Relaxed surfaces of GeSe (Pca21)

Miller indices refer to the conventional cell with roughly a = 11.5 Å, b = 14.6 Å, c = 6.0 Å. A slab's termination, or an adsorbate's site, needn't be the most stable one. Unless it was free, the lattice is the bulk crystal's, which may come from another functional.

A (100) slab (20 Ge and 20 Se atoms), relaxed in r2SCAN+D4:
40
Lattice="5.9412 0 0 0 14.5769 0 0 0 22.3447" pbc="T T F"
Ge 1.006 1.065 6.995
Ge 4.565 3.977 7.032
Ge 2.198 6.906 7.006
Ge 5.777 9.799 7.011
Ge 3.355 12.712 7.027
Se 3.531 0.685 7.169
Se 1.147 3.61 7.19
Se 4.717 6.523 7.152
Se 2.362 9.444 7.213
Se 5.88 12.345 7.152
Se 0.582 0.701 9.455
Se 4.126 3.624 9.506
Se 1.744 6.523 9.471
Se 5.349 9.448 9.474
Se 2.921 12.368 9.502
Ge 3.998 1.078 9.63
Ge 5.154 6.887 9.635
Ge 0.388 12.739 9.633
Ge 1.599 3.974 9.667
Ge 2.815 9.823 9.695
Ge 5.786 4.754 12.65
Ge 3.359 1.838 12.712
Ge 2.183 7.69 12.709
Ge 4.57 10.603 12.678
Ge 1.028 13.499 12.714
Se 5.892 2.209 12.843
Se 1.155 10.952 12.839
Se 2.378 5.129 12.87
Se 4.714 8.054 12.874
Se 3.553 13.875 12.89
Se 5.332 5.133 15.131
Se 2.91 2.232 15.193
Se 1.746 8.054 15.193
Se 4.118 10.967 15.155
Se 0.561 13.892 15.176
Ge 0.384 1.865 15.317
Ge 2.806 4.777 15.334
Ge 5.169 7.67 15.339
Ge 1.595 10.6 15.312
Ge 3.976 13.512 15.35
